Relaxed crystal structures

BeGa2Se4 (I-42m), relaxed in r2SCAN:
{"group": "I-42m", "cell": {"a": 5.432, "c": 10.674}, "sites": [["Be", "2a", 0, 0, 0], ["Ga", "4d", 0, 0.5, 0.25], ["Se", "8i", 0.2486, 0.2486, 0.1118]]}

HgGa2Se4 (I-4), relaxed in r2SCAN:
{"group": "I-4", "cell": {"a": 5.808, "c": 10.852}, "sites": [["Hg", "2a", 0, 0, 0], ["Ga", "2b", 0, 0, 0.5], ["Ga", "2c", 0, 0.5, 0.25], ["Se", "8g", 0.2744, 0.2636, 0.1387]]}

HgIn2Se4 (I-4), relaxed in r2SCAN:
{"group": "I-4", "cell": {"a": 5.943, "c": 11.663}, "sites": [["Hg", "2a", 0, 0, 0], ["In", "2b", 0, 0, 0.5], ["In", "2c", 0, 0.5, 0.25], ["Se", "8g", 0.2743, 0.2372, 0.1373]]}

MgIn2Se4 (R-3m), relaxed in r2SCAN:
{"group": "R-3m", "cell": {"a": 4.09, "c": 40.486}, "sites": [["Mg", "3a", 0, 0, 0], ["In", "6c", 0, 0, 0.4286], ["Se", "6c", 0, 0, 0.3667], ["Se", "6c", 0, 0, 0.2083]]}

ZnGa2Se4 (Pmm2), relaxed in r2SCAN:
{"group": "Pmm2", "cell": {"a": 7.768, "b": 3.87, "c": 5.696}, "sites": [["Zn", "1a", 0, 0, 0], ["Ga", "2f", 0.2673, 0.5, 0.5218], ["Se", "1b", 0, 0.5, 0.2746], ["Se", "1d", 0.5, 0.5, 0.2587], ["Se", "2e", 0.2662, 0, 0.7825]]}

Sn2SiSe4 (Pc), relaxed in r2SCAN:
{"group": "Pc", "cell": {"a": 6.13, "b": 12.037, "c": 6.029, "beta": 93.66}, "sites": [["Si", "2a", 0, 0.5002, 0.25], ["Sn", "2a", 0.3586, 0.1251, 0.672], ["Sn", "2a", 0.8586, 0.1237, 0.1706], ["Se", "2a", 0.198, 0.397, 0.0128], ["Se", "2a", 0.8027, 0.6029, 0.9869], ["Se", "2a", 0.8161, 0.0995, -0.2938], ["Se", "2a", 0.315, 0.0974, 0.2091]]}

Sn2SiSe4 (Pc), relaxed in r2SCANh:
{"group": "Pc", "cell": {"a": 6.144, "b": 12.06, "c": 5.991, "beta": 92.88}, "sites": [["Si", "2a", 0, 0.5005, 0.25], ["Sn", "2a", 0.4937, 0.1184, 0.7203], ["Sn", "2a", 0.9911, 0.1184, 0.2209], ["Se", "2a", 0.2002, 0.399, 0.011], ["Se", "2a", 0.8003, 0.6008, 0.9892], ["Se", "2a", 0.95, 0.1055, 0.7463], ["Se", "2a", 0.4505, 0.1052, 0.2478]]}

Sn2SiSe4 (Pc), relaxed in r2SCAN:
{"group": "Pc", "cell": {"a": 6.018, "b": 23.385, "c": 6.159, "beta": 93.3}, "sites": [["Si", "2a", 0.25, 0.3927, 0], ["Si", "2a", 0.75, 0.3926, -0.0004], ["Sn", "2a", 0.7142, 0.2011, 0.483], ["Sn", "2a", 0.2146, 0.1985, 0.9799], ["Sn", "2a", 0.2178, 0.0759, 0.4779], ["Sn", "2a", 0.717, 0.0739, 0.9792], ["Se", "2a", 0.7453, 0.1891, 0.9367], ["Se", "2a", 0.2468, 0.1917, 0.4371], ["Se", "2a", 0.2472, 0.0827, 0.9368], ["Se", "2a", 0.7478, 0.086, 0.436], ["Se", "2a", 0.0115, 0.3403, 0.1996], ["Se", "2a", 0.4881, 0.3409, 0.7988], ["Se", "2a", 0.9883, 0.444, 0.7968], ["Se", "2a", 0.5122, 0.4436, 0.2046]]}

Ge2SiSe4 (Pc), relaxed in r2SCAN:
{"group": "Pc", "cell": {"a": 5.946, "b": 11.775, "c": 5.929, "beta": 99.69}, "sites": [["Si", "2a", 0, 0.5001, 0.25], ["Ge", "2a", 0.507, 0.1117, 0.7051], ["Ge", "2a", 1.0047, 0.1116, 0.2043], ["Se", "2a", 0.2096, 0.3951, 0.0353], ["Se", "2a", 0.7918, 0.6052, 0.9652], ["Se", "2a", 0.9446, 0.0983, 0.7647], ["Se", "2a", 0.4446, 0.0975, 0.2664]]}

Pb2SiSe4 (P2/c), relaxed in r2SCAN:
{"group": "P2/c", "cell": {"a": 6.19, "b": 12.081, "c": 6.081, "beta": 90.33}, "sites": [["Pb", "2e", 0, 0.1222, 0.25], ["Pb", "2f", 0.5, 0.8831, 0.25], ["Si", "2e", 0, 0.5014, 0.25], ["Se", "2e", 0, 0.8901, 0.25], ["Se", "2f", 0.5, 0.1151, 0.25], ["Se", "4g", 0.1983, 0.3997, 0.4993]]}

Hg2GeSe4 (I-4), relaxed in r2SCAN:
{"group": "I-4", "cell": {"a": 5.76, "c": 11.48}, "sites": [["Ge", "2a", 0, 0, 0], ["Hg", "2b", 0, 0, 0.5], ["Hg", "2c", 0, 0.5, 0.25], ["Se", "8g", 0.2573, 0.1939, 0.1299]]}
